Relaxed structures from a DFT study of Sn on Si's site at the triple Shockley stacking fault (5,3) on (0001) in SiC (P63mc); 4H polytype

They can include metastable forms, forms that only their symmetry keeps from distorting, and reference structures, such as a clean host or a free molecule. Many lattices were held, and may come from another functional. Learned potentials proposed many of the starting structures, and made any amorphous part.

A periodic cell with the fault and a point defect at one site (144 C, 143 Si and 1 Sn atoms), relaxed in r2SCAN:
288
Lattice="9.2277 -5.3276 0 0 10.6552 0 -1.538 -0.8879 30.1988" pbc="T T T"
Si 4.614 -2.664 0.009
Si 7.69 -2.664 0.009
Si 0 -0.001 0.009
Si 3.076 -0.001 0.009
Si 6.152 -0.001 0.009
Si 1.538 2.663 0.009
Si 4.614 2.663 0.009
Si 7.69 2.663 0.009
Si 0 5.327 0.009
Si 3.076 5.327 0.009
Si 6.152 5.327 0.009
Si 1.538 7.991 0.009
C 4.614 -2.664 1.9
C 7.69 -2.664 1.9
C 0 0 1.9
C 3.076 0 1.9
C 6.152 0 1.9
C 1.538 2.663 1.9
C 4.614 2.663 1.9
C 7.69 2.663 1.9
C 0 5.327 1.9
C 3.076 5.327 1.9
C 6.152 5.327 1.9
C 1.538 7.991 1.9
Si 6.152 -3.552 2.523
Si 1.538 -0.888 2.523
Si 4.614 -0.888 2.523
Si 7.69 -0.888 2.523
Si 0 1.775 2.523
Si 3.076 1.776 2.523
Si 6.152 1.775 2.523
Si 1.538 4.439 2.523
Si 4.614 4.439 2.523
Si 7.69 4.439 2.523
Si 0 7.103 2.523
Si 3.076 7.103 2.523
C 6.152 -3.552 4.408
C 1.538 -0.888 4.407
C 4.614 -0.888 4.407
C 7.69 -0.889 4.408
C 0 1.775 4.407
C 3.076 1.775 4.407
C 6.152 1.775 4.407
C 1.538 4.439 4.407
C 4.614 4.439 4.407
C 7.69 4.439 4.408
C 0 7.103 4.408
C 3.076 7.103 4.408
Si 7.689 -4.44 5.038
Si 3.076 -1.776 5.037
Si 6.152 -1.777 5.038
Si 1.538 0.887 5.038
Si 4.614 0.887 5.038
Si 7.69 0.887 5.038
Si 0.001 3.551 5.037
Si 3.076 3.551 5.038
Si 6.151 3.551 5.037
Si 1.538 6.215 5.038
Si 4.614 6.215 5.038
Si 0 8.879 5.038
C 7.689 -4.441 6.929
C 3.076 -1.775 6.926
C 6.152 -1.777 6.929
C 1.538 0.887 6.929
C 4.613 0.887 6.928
C 7.69 0.887 6.929
C 0.001 3.55 6.926
C 3.076 3.551 6.928
C 6.15 3.55 6.926
C 1.538 6.215 6.929
C 4.613 6.215 6.929
C 0 8.878 6.929
Si 7.692 -0.891 7.55
Si 3.076 7.106 7.55
Si 6.152 -3.553 7.554
Si 1.538 -0.888 7.552
Si 4.613 -0.888 7.552
Si 0 1.775 7.552
Si 3.075 1.775 7.553
Si 6.151 1.775 7.552
Si 1.538 4.438 7.552
Si 4.613 4.438 7.552
Si 7.686 4.437 7.55
Si 0 7.103 7.554
C 6.152 -3.553 9.441
C 1.537 -0.887 9.438
C 4.615 -0.887 9.438
C 7.697 -0.893 9.432
C 0.001 1.773 9.438
C 3.076 1.776 9.439
C 6.151 1.774 9.437
C 1.54 4.439 9.438
C 4.612 4.439 9.438
C 7.683 4.434 9.433
C 0 7.103 9.441
C 3.076 7.111 9.432
Si 4.615 -2.661 10.066
Si 7.693 -2.666 10.066
Si -0.01 -0.006 10.054
Si 3.076 0 10.066
Si 6.162 -0.006 10.054
Si 1.538 2.663 10.066
Si 4.614 2.663 10.065
Si 7.687 2.661 10.066
Si 0.003 5.326 10.066
Si 3.076 5.339 10.054
Si 6.149 5.326 10.066
Si 1.538 7.994 10.066
C -0.02 -0.013 11.929
C 6.174 -0.012 11.929
C 3.077 5.353 11.929
C 4.616 -2.657 11.955
C 7.695 -2.669 11.954
C 3.076 0.003 11.957
C 1.541 2.662 11.957
C 4.612 2.663 11.956
C 7.686 2.659 11.955
C 0.008 5.326 11.955
C 6.146 5.326 11.955
C 1.537 7.998 11.954
Si 7.683 -4.446 12.581
Si 3.077 -1.772 12.585
Si 6.161 -1.78 12.58
Si 1.507 0.87 12.552
Si 4.646 0.87 12.552
Si 7.699 0.882 12.58
Si 0.004 3.55 12.584
Si 6.15 3.55 12.585
Si 3.076 3.588 12.551
Si 1.54 6.225 12.58
Si 4.614 6.225 12.581
Si -0.008 8.875 12.581
C 1.375 0.794 14.406
C 4.779 0.794 14.406
C 3.077 3.742 14.405
C 7.661 -4.45 14.473
C 3.077 -1.766 14.476
C 6.177 -1.796 14.472
C 7.721 0.878 14.472
C 0.009 3.547 14.476
C 6.145 3.548 14.476
C 1.534 6.247 14.472
C 4.621 6.247 14.472
C -0.023 8.859 14.473
Si 6.153 -3.551 15.101
Si 1.507 -0.92 15.097
Si 4.647 -0.92 15.097
Si 7.7 -0.892 15.103
Si -0.043 1.765 15.097
Sn 3.077 1.777 15.102
Si 6.197 1.765 15.097
Si 7.682 4.435 15.103
Si 1.527 4.484 15.097
Si 4.628 4.485 15.097
Si 0.001 7.104 15.101
Si 3.077 7.114 15.103
C 6.153 -3.551 16.993
C 1.54 -0.886 16.993
C 4.615 -0.886 16.993
C 7.692 -0.888 16.994
C 0.003 1.776 16.993
C 6.152 1.776 16.993
C 1.541 4.439 16.993
C 4.614 4.439 16.993
C 7.69 4.44 16.994
C 0.002 7.104 16.993
C 3.077 7.106 16.994
C 3.077 1.776 17.194
Si 4.616 -2.664 17.627
Si 7.69 -2.664 17.627
Si 0.001 0 17.629
Si 6.154 0 17.629
Si 7.692 2.664 17.627
Si 0.002 5.329 17.627
Si 3.077 5.329 17.629
Si 6.153 5.329 17.627
Si 1.538 7.992 17.627
Si 3.077 -0.018 17.671
Si 1.523 2.674 17.67
Si 4.631 2.674 17.67
C 4.615 -2.664 19.522
C 7.689 -2.663 19.521
C 0.003 0.001 19.524
C 6.151 0.002 19.524
C 7.692 2.665 19.521
C 0 5.329 19.521
C 3.077 5.326 19.524
C 6.153 5.33 19.521
C 1.538 7.991 19.521
C 3.076 -0.016 19.552
C 1.525 2.672 19.551
C 4.629 2.673 19.551
Si 6.153 -3.551 20.146
Si 7.69 -0.887 20.147
Si 7.691 4.441 20.147
Si 0.001 7.104 20.146
Si 3.077 7.103 20.147
Si 1.536 -0.893 20.159
Si 4.617 -0.893 20.158
Si -0.005 1.777 20.158
Si 3.077 1.776 20.153
Si 6.159 1.777 20.158
Si 1.536 4.445 20.158
Si 4.618 4.445 20.158
C 6.152 -3.552 22.034
C 1.535 -0.89 22.042
C 4.617 -0.89 22.041
C 7.691 -0.889 22.034
C -0.003 1.774 22.041
C 3.076 1.776 22.039
C 6.155 1.774 22.041
C 1.538 4.443 22.041
C 4.614 4.444 22.042
C 7.689 4.439 22.034
C 0 7.103 22.034
C 3.076 7.104 22.034
Si 7.688 -4.441 22.663
Si 3.076 -1.776 22.663
Si 6.154 -1.777 22.663
Si 1.537 0.887 22.664
Si 4.615 0.887 22.664
Si 7.692 0.887 22.663
Si 0 3.552 22.663
Si 3.076 3.553 22.664
Si 6.152 3.552 22.663
Si 1.538 6.218 22.663
Si 4.614 6.218 22.663
Si -0.002 8.878 22.664
C 7.688 -4.441 24.548
C 3.076 -1.776 24.549
C 6.153 -1.777 24.548
C 1.537 0.887 24.549
C 4.614 0.887 24.549
C 7.691 0.887 24.548
C 0 3.552 24.548
C 3.076 3.552 24.549
C 6.151 3.552 24.549
C 1.538 6.217 24.548
C 4.614 6.217 24.548
C -0.002 8.878 24.549
Si 4.614 -2.663 25.179
Si 7.69 -2.664 25.179
Si -0.001 -0.001 25.178
Si 3.076 0 25.178
Si 6.152 -0.001 25.178
Si 1.538 2.664 25.178
Si 4.614 2.664 25.178
Si 7.689 2.663 25.179
Si 0 5.328 25.179
Si 3.076 5.328 25.178
Si 6.151 5.328 25.179
Si 1.537 7.992 25.179
C 4.614 -2.664 27.069
C 7.69 -2.664 27.069
C -0.001 -0.001 27.069
C 3.076 -0.001 27.069
C 6.152 -0.001 27.069
C 1.538 2.663 27.069
C 4.613 2.663 27.069
C 7.689 2.663 27.07
C 0 5.327 27.069
C 3.076 5.327 27.069
C 6.151 5.327 27.069
C 1.537 7.991 27.07
Si 7.689 -4.44 27.693
Si 3.076 -1.776 27.693
Si 6.152 -1.776 27.693
Si 1.538 0.887 27.692
Si 4.614 0.887 27.692
Si 7.69 0.887 27.693
Si 0 3.551 27.693
Si 3.076 3.551 27.693
Si 6.151 3.551 27.693
Si 1.538 6.215 27.693
Si 4.613 6.215 27.693
Si -0.001 8.879 27.693
C 7.69 -4.44 29.577
C 3.076 -1.776 29.577
C 6.152 -1.776 29.577
C 1.538 0.887 29.577
C 4.614 0.887 29.577
C 7.69 0.887 29.577
C 0 3.551 29.577
C 3.076 3.551 29.577
C 6.152 3.551 29.577
C 1.538 6.215 29.577
C 4.614 6.215 29.578
C 0 8.879 29.577

A periodic cell with the fault and a point defect at one site (144 C, 143 Si and 1 Sn atoms), relaxed in r2SCAN:
288
Lattice="9.2277 -5.3276 0 0 10.6552 0 -1.538 -0.8879 30.1988" pbc="T T T"
Si 4.615 -2.664 0.012
Si 7.69 -2.664 0.012
Si 0 -0.001 0.012
Si 3.077 -0.001 0.012
Si 6.152 -0.001 0.012
Si 1.539 2.663 0.012
Si 4.615 2.663 0.012
Si 7.69 2.663 0.012
Si 0.001 5.327 0.012
Si 3.077 5.327 0.012
Si 6.152 5.327 0.012
Si 1.539 7.991 0.012
C 4.615 -2.664 1.903
C 7.691 -2.664 1.903
C 0.001 0 1.902
C 3.077 0 1.903
C 6.153 0 1.903
C 1.539 2.664 1.903
C 4.615 2.664 1.903
C 7.691 2.664 1.903
C 0.001 5.328 1.903
C 3.077 5.328 1.903
C 6.153 5.328 1.903
C 1.539 7.991 1.903
Si 6.153 -3.552 2.526
Si 1.539 -0.888 2.526
Si 4.615 -0.888 2.526
Si 7.691 -0.888 2.526
Si 0.001 1.776 2.526
Si 3.077 1.776 2.526
Si 6.153 1.776 2.526
Si 1.539 4.44 2.526
Si 4.615 4.44 2.526
Si 7.691 4.44 2.526
Si 0.001 7.104 2.526
Si 3.077 7.104 2.526
C 6.152 -3.551 4.41
C 1.539 -0.888 4.41
C 4.614 -0.888 4.41
C 7.69 -0.888 4.411
C 0 1.776 4.41
C 3.076 1.776 4.41
C 6.152 1.776 4.411
C 1.538 4.44 4.41
C 4.614 4.44 4.411
C 7.69 4.44 4.41
C 0 7.104 4.41
C 3.076 7.104 4.411
Si 7.69 -4.44 5.04
Si 3.076 -1.776 5.041
Si 6.152 -1.776 5.041
Si 1.538 0.888 5.04
Si 4.614 0.888 5.041
Si 7.69 0.888 5.041
Si 0 3.552 5.041
Si 3.076 3.552 5.041
Si 6.152 3.552 5.041
Si 1.538 6.216 5.041
Si 4.614 6.216 5.041
Si 0 8.88 5.04
C 7.69 -4.44 6.93
C 3.076 -1.776 6.932
C 6.152 -1.776 6.931
C 1.537 0.887 6.93
C 4.613 0.887 6.931
C 7.689 0.888 6.931
C 0 3.551 6.932
C 3.075 3.551 6.931
C 6.151 3.551 6.932
C 1.538 6.215 6.931
C 4.613 6.215 6.931
C 0 8.88 6.93
Si 6.152 -3.553 7.554
Si 1.537 -0.888 7.555
Si 4.614 -0.888 7.556
Si 7.689 -0.888 7.556
Si 0 1.775 7.555
Si 3.075 1.775 7.554
Si 6.151 1.775 7.556
Si 1.538 4.439 7.556
Si 4.613 4.439 7.556
Si 7.69 4.44 7.555
Si 0 7.104 7.554
Si 3.076 7.103 7.555
C 6.153 -3.553 9.438
C 1.538 -0.888 9.44
C 4.614 -0.889 9.441
C 7.69 -0.888 9.441
C 0 1.775 9.44
C 3.074 1.774 9.438
C 6.151 1.775 9.441
C 1.538 4.439 9.441
C 4.613 4.439 9.441
C 7.69 4.439 9.44
C 0 7.105 9.438
C 3.076 7.103 9.441
Si 4.617 -2.666 10.064
Si 7.69 -2.665 10.066
Si 0 -0.001 10.067
Si 3.076 -0.001 10.066
Si 6.152 0 10.068
Si 1.538 2.663 10.066
Si 4.611 2.661 10.064
Si 7.69 2.664 10.066
Si 0 5.331 10.064
Si 3.076 5.327 10.068
Si 6.152 5.327 10.066
Si 1.538 7.991 10.066
C 4.622 -2.669 11.947
C 4.607 2.659 11.947
C 0 5.336 11.947
C 7.692 -2.664 11.952
C 0 -0.001 11.954
C 3.076 -0.002 11.952
C 6.152 -0.001 11.956
C 1.537 2.663 11.952
C 7.689 2.665 11.952
C 3.076 5.327 11.956
C 6.153 5.325 11.952
C 1.54 7.992 11.952
Si 7.69 -4.44 12.58
Si 3.086 -1.782 12.568
Si 6.156 -1.778 12.58
Si 1.538 0.887 12.58
Si 4.611 0.885 12.58
Si 7.69 0.891 12.58
Si 3.073 3.55 12.58
Si 6.142 3.545 12.568
Si 0.001 3.563 12.568
Si 1.539 6.219 12.58
Si 4.617 6.213 12.58
Si 0 8.879 12.58
C 3.098 -1.789 14.443
C 6.131 3.539 14.443
C 0.001 3.576 14.443
C 7.693 -4.442 14.47
C 6.16 -1.779 14.469
C 1.537 0.886 14.47
C 4.61 0.882 14.469
C 7.689 0.894 14.469
C 3.07 3.549 14.469
C 1.54 6.222 14.469
C 4.62 6.21 14.469
C 0.001 8.881 14.47
Si 6.156 -3.554 15.099
Si 1.569 -0.906 15.066
Si 4.623 -0.894 15.094
Si 7.692 -0.879 15.094
Si 0.001 1.81 15.065
Si 3.073 1.773 15.099
Si 6.144 1.771 15.094
Si 1.538 4.449 15.094
Si 4.607 4.434 15.094
Si 7.66 4.421 15.065
Si 0.001 7.107 15.099
Si 3.085 7.099 15.094
C 1.702 -0.983 16.918
C 0.001 1.964 16.918
C 7.527 4.345 16.918
C 6.163 -3.558 16.99
C 4.646 -0.9 16.985
C 7.686 -0.857 16.985
C 3.067 1.769 16.99
C 6.128 1.754 16.985
C 4.584 4.427 16.985
C 1.545 4.471 16.985
C 0.001 7.114 16.991
C 3.102 7.082 16.985
Si 4.625 -2.671 17.62
Si 7.682 -2.619 17.614
Sn 0.001 -0.001 17.625
Si 3.121 -0.016 17.614
Si 6.153 -0.001 17.619
Si 7.655 2.633 17.614
Si 1.547 2.709 17.614
Si 4.604 2.657 17.62
Si 0.001 5.339 17.62
Si 3.077 5.327 17.619
Si 6.109 5.311 17.615
Si 1.574 7.96 17.615
C 4.617 -2.666 19.516
C 7.695 -2.664 19.515
C 3.075 -0.006 19.515
C 6.153 -0.001 19.517
C 1.534 2.664 19.515
C 4.612 2.661 19.516
C 7.687 2.666 19.515
C 0.001 5.329 19.516
C 3.077 5.326 19.517
C 6.154 5.322 19.515
C 1.542 7.994 19.516
C 0.001 -0.001 19.719
Si 6.155 -3.555 20.14
Si 4.617 -0.892 20.144
Si 7.692 -0.887 20.145
Si 3.074 1.773 20.14
Si 6.15 1.774 20.145
Si 1.538 4.441 20.145
Si 4.613 4.436 20.144
Si 0.001 7.106 20.14
Si 3.08 7.102 20.145
Si 1.556 -0.899 20.191
Si 0.001 1.794 20.192
Si 7.674 4.429 20.191
C 6.154 -3.555 22.031
C 4.616 -0.892 22.033
C 7.691 -0.887 22.034
C 3.074 1.773 22.031
C 6.149 1.774 22.033
C 1.537 4.441 22.033
C 4.612 4.436 22.033
C 0 7.104 22.031
C 3.079 7.102 22.033
C 1.553 -0.898 22.066
C 0 1.791 22.066
C 7.675 4.43 22.066
Si 7.688 -4.44 22.672
Si 3.085 -1.783 22.675
Si 6.154 -1.778 22.659
Si 1.54 0.887 22.672
Si 4.612 0.884 22.659
Si 7.689 0.888 22.659
Si 3.074 3.549 22.659
Si 6.143 3.545 22.675
Si 0 3.561 22.675
Si 1.539 6.216 22.659
Si 4.616 6.212 22.659
Si 0 8.875 22.672
C 6.153 -1.778 24.547
C 4.613 0.885 24.547
C 7.69 0.888 24.547
C 3.075 3.55 24.547
C 1.538 6.216 24.547
C 4.615 6.213 24.547
C 7.689 -4.441 24.555
C 3.082 -1.781 24.557
C 1.539 0.887 24.555
C 6.146 3.547 24.557
C 0 3.557 24.557
C 0 8.877 24.555
Si 4.618 -2.667 25.182
Si 7.691 -2.663 25.182
Si 0 -0.001 25.183
Si 3.078 -0.003 25.182
Si 6.152 -0.002 25.177
Si 1.538 2.664 25.182
Si 4.61 2.66 25.182
Si 7.688 2.662 25.182
Si 0 5.33 25.182
Si 3.076 5.326 25.177
Si 6.15 5.325 25.182
Si 1.54 7.99 25.182
C 4.616 -2.666 27.073
C 7.69 -2.664 27.073
C 0 -0.001 27.073
C 3.077 -0.002 27.073
C 6.152 -0.001 27.07
C 1.538 2.663 27.073
C 4.612 2.661 27.073
C 7.689 2.662 27.073
C 0 5.329 27.073
C 3.076 5.327 27.07
C 6.152 5.326 27.073
C 1.539 7.99 27.072
Si 7.69 -4.441 27.696
Si 3.077 -1.778 27.695
Si 6.153 -1.777 27.696
Si 1.539 0.887 27.696
Si 4.614 0.886 27.696
Si 7.69 0.887 27.696
Si 6.151 3.55 27.695
Si 0 3.552 27.695
Si 3.076 3.551 27.696
Si 1.539 6.215 27.696
Si 4.614 6.214 27.696
Si 0 8.878 27.696
C 7.69 -4.44 29.58
C 3.077 -1.777 29.58
C 6.153 -1.776 29.58
C 1.539 0.887 29.58
C 4.615 0.887 29.58
C 7.69 0.887 29.58
C 0.001 3.551 29.58
C 3.076 3.551 29.58
C 6.152 3.551 29.58
C 1.539 6.215 29.58
C 4.614 6.215 29.58
C 0.001 8.878 29.58

A periodic cell with the fault and a point defect at one site (144 C, 143 Si and 1 Sn atoms), relaxed in r2SCAN:
288
Lattice="9.2277 -5.3276 0 0 10.6552 0 -1.538 -0.8879 30.1988" pbc="T T T"
Si 4.614 -2.664 0.006
Si 7.69 -2.664 0.006
Si 0 0 0.006
Si 3.076 0 0.006
Si 6.152 0 0.006
Si 1.538 2.664 0.006
Si 4.614 2.664 0.006
Si 7.69 2.664 0.006
Si 0.001 5.328 0.006
Si 3.076 5.328 0.006
Si 6.152 5.328 0.006
Si 1.538 7.992 0.006
C 4.614 -2.664 1.896
C 7.69 -2.664 1.897
C 0 0 1.897
C 3.076 0 1.897
C 6.152 0 1.896
C 1.538 2.664 1.897
C 4.614 2.664 1.897
C 7.69 2.664 1.896
C 0.001 5.328 1.896
C 3.076 5.328 1.896
C 6.152 5.327 1.896
C 1.538 7.992 1.897
Si 6.152 -3.552 2.519
Si 1.538 -0.888 2.52
Si 4.614 -0.888 2.52
Si 7.691 -0.888 2.519
Si 0 1.776 2.52
Si 3.076 1.776 2.52
Si 6.152 1.775 2.519
Si 1.538 4.44 2.52
Si 4.614 4.44 2.519
Si 7.69 4.439 2.52
Si 0 7.104 2.519
Si 3.077 7.104 2.519
C 6.151 -3.554 4.403
C 1.537 -0.888 4.405
C 4.614 -0.889 4.405
C 7.69 -0.888 4.403
C 0 1.775 4.405
C 3.075 1.775 4.405
C 6.151 1.774 4.403
C 1.537 4.44 4.405
C 4.612 4.44 4.403
C 7.688 4.438 4.405
C -0.002 7.103 4.403
C 3.077 7.104 4.403
Si 7.689 -4.441 5.035
Si 3.076 -1.776 5.035
Si 6.154 -1.778 5.032
Si 1.537 0.887 5.036
Si 4.613 0.887 5.035
Si 7.689 0.887 5.036
Si 6.148 3.549 5.032
Si 0 3.551 5.035
Si 3.075 3.551 5.035
Si 1.538 6.218 5.032
Si 4.613 6.215 5.036
Si -0.001 8.879 5.035
C 7.689 -4.443 6.925
C 3.076 -1.776 6.925
C 6.158 -1.781 6.92
C 1.537 0.887 6.927
C 4.612 0.885 6.925
C 7.689 0.887 6.929
C 6.143 3.546 6.92
C 0.001 3.551 6.925
C 3.073 3.552 6.925
C 1.537 6.223 6.92
C 4.613 6.215 6.929
C -0.003 8.88 6.925
Si 4.623 -0.895 7.539
Si 7.679 4.433 7.539
Si 1.537 4.45 7.54
Si 6.153 -3.555 7.552
Si 1.537 -0.889 7.551
Si 7.692 -0.89 7.552
Si -0.001 1.775 7.551
Si 3.075 1.775 7.551
Si 6.148 1.773 7.552
Si 4.61 4.438 7.552
Si -0.002 7.106 7.552
Si 3.075 7.106 7.552
C 6.156 -3.558 9.439
C 1.537 -0.887 9.441
C 4.634 -0.901 9.414
C 7.696 -0.891 9.439
C 0.001 1.774 9.441
C 3.073 1.774 9.441
C 6.146 1.77 9.439
C 4.606 4.437 9.439
C 7.667 4.426 9.414
C 1.537 4.463 9.414
C -0.003 7.109 9.439
C 3.077 7.109 9.439
Si -0.032 -0.019 10.037
Si 3.106 -0.019 10.037
Si 1.537 2.699 10.037
Si 4.621 -2.669 10.065
Si 7.692 -2.666 10.069
Si 6.159 -0.006 10.065
Si 4.61 2.661 10.069
Si 7.68 2.659 10.066
Si 0 5.336 10.065
Si 3.074 5.336 10.065
Si 6.143 5.321 10.066
Si 1.537 7.994 10.069
C -0.164 -0.095 11.891
C 3.239 -0.095 11.891
C 1.537 2.852 11.891
C 4.637 -2.685 11.957
C 7.697 -2.669 11.96
C 6.181 -0.011 11.957
C 7.665 2.642 11.957
C 4.605 2.659 11.96
C 6.121 5.317 11.957
C -0.007 5.358 11.957
C 3.081 5.358 11.957
C 1.537 8 11.96
Si 7.645 -4.451 12.582
Si 3.107 -1.809 12.582
Si 6.16 -1.782 12.588
Sn 1.537 0.887 12.591
Si 4.658 0.876 12.582
Si 7.689 0.887 12.587
Si 6.142 3.546 12.588
Si -0.013 3.595 12.582
Si 3.088 3.595 12.582
Si 1.537 6.225 12.588
Si 4.613 6.215 12.587
Si -0.032 8.846 12.582
C 7.691 -4.44 14.478
C 3.075 -1.775 14.478
C 6.152 -1.777 14.479
C 4.613 0.887 14.478
C 7.69 0.888 14.48
C 0 3.55 14.478
C 3.075 3.55 14.478
C 6.151 3.551 14.479
C 1.538 6.216 14.479
C 4.614 6.215 14.48
C 0 8.88 14.478
C 1.538 0.887 14.684
Si 6.151 -3.551 15.108
Si 4.614 -0.889 15.107
Si 7.689 -0.888 15.108
Si 6.152 1.776 15.108
Si 1.538 4.439 15.107
Si 4.615 4.439 15.109
Si 7.689 4.439 15.108
Si 0 7.102 15.108
Si 3.076 7.102 15.108
Si 1.538 -0.907 15.153
Si -0.017 1.785 15.153
Si 3.092 1.785 15.153
C 6.151 -3.55 16.997
C 1.539 -0.905 17.029
C 4.614 -0.888 16.997
C 7.688 -0.888 16.997
C -0.014 1.784 17.029
C 3.092 1.784 17.029
C 6.154 1.777 16.997
C 1.539 4.439 16.997
C 4.616 4.44 16.997
C 7.691 4.44 16.997
C 0.001 7.102 16.997
C 3.076 7.102 16.997
Si 4.612 -2.664 17.629
Si 7.681 -2.659 17.644
Si -0.002 -0.001 17.639
Si 3.079 -0.001 17.639
Si 6.152 0.002 17.629
Si 1.539 2.666 17.639
Si 4.623 2.669 17.644
Si 7.692 2.663 17.629
Si -0.001 5.326 17.629
Si 3.078 5.326 17.629
Si 6.153 5.329 17.629
Si 1.538 7.981 17.644
C 4.613 -2.664 19.522
C 7.685 -2.661 19.532
C 0 0 19.529
C 3.078 0 19.529
C 6.152 0.001 19.522
C 1.539 2.665 19.529
C 4.62 2.667 19.532
C 7.692 2.664 19.522
C 0 5.327 19.522
C 3.077 5.327 19.522
C 6.153 5.329 19.522
C 1.538 7.985 19.532
Si 6.15 -3.551 20.15
Si 1.539 -0.89 20.15
Si 4.615 -0.888 20.148
Si 7.689 -0.886 20.15
Si -0.001 1.777 20.15
Si 3.078 1.777 20.15
Si 1.538 4.441 20.148
Si 4.616 4.442 20.15
Si 7.69 4.439 20.149
Si 0 7.101 20.15
Si 3.077 7.101 20.15
Si 6.155 1.776 20.15
C 6.151 -3.552 22.035
C 1.538 -0.888 22.035
C 4.615 -0.888 22.034
C 7.69 -0.887 22.035
C 0 1.776 22.035
C 3.077 1.776 22.035
C 6.153 1.775 22.035
C 1.538 4.441 22.034
C 4.614 4.441 22.035
C 7.689 4.439 22.034
C -0.001 7.103 22.035
C 3.077 7.103 22.035
Si 7.689 -4.44 22.66
Si 3.076 -1.776 22.66
Si 6.152 -1.776 22.66
Si 1.538 0.888 22.66
Si 4.615 0.888 22.66
Si 7.69 0.888 22.662
Si 0 3.552 22.66
Si 3.076 3.552 22.66
Si 6.152 3.552 22.66
Si 1.538 6.216 22.66
Si 4.614 6.216 22.662
Si 0 8.879 22.66
C 7.69 -4.44 24.545
C 3.076 -1.776 24.545
C 6.152 -1.776 24.545
C 1.538 0.888 24.545
C 4.614 0.888 24.545
C 7.69 0.888 24.547
C 0 3.552 24.545
C 3.076 3.552 24.545
C 6.152 3.552 24.545
C 1.538 6.216 24.545
C 4.614 6.216 24.547
C 0 8.879 24.545
Si 4.614 -2.664 25.176
Si 7.69 -2.664 25.175
Si 0 0 25.175
Si 3.076 0 25.175
Si 6.152 0 25.176
Si 1.538 2.664 25.175
Si 4.614 2.664 25.175
Si 7.69 2.664 25.176
Si 0.001 5.328 25.176
Si 3.076 5.328 25.176
Si 6.152 5.328 25.176
Si 1.538 7.992 25.175
C 4.614 -2.664 27.066
C 7.69 -2.664 27.066
C 0.001 0 27.066
C 3.076 0 27.066
C 6.152 0 27.067
C 1.538 2.664 27.066
C 4.614 2.664 27.066
C 7.69 2.664 27.066
C 0.001 5.328 27.066
C 3.076 5.328 27.067
C 6.152 5.328 27.066
C 1.538 7.992 27.066
Si 7.69 -4.44 27.69
Si 3.076 -1.776 27.69
Si 6.152 -1.776 27.69
Si 1.538 0.888 27.69
Si 4.614 0.888 27.69
Si 7.69 0.888 27.69
Si 0.001 3.552 27.69
Si 3.076 3.552 27.69
Si 6.152 3.552 27.69
Si 1.538 6.216 27.69
Si 4.614 6.216 27.69
Si 0.001 8.88 27.69
C 7.69 -4.44 29.575
C 3.076 -1.776 29.574
C 6.152 -1.776 29.574
C 1.538 0.888 29.574
C 4.614 0.888 29.574
C 7.69 0.888 29.574
C 0 3.552 29.574
C 3.076 3.552 29.574
C 6.152 3.552 29.574
C 1.538 6.216 29.574
C 4.614 6.216 29.574
C 0 8.88 29.575
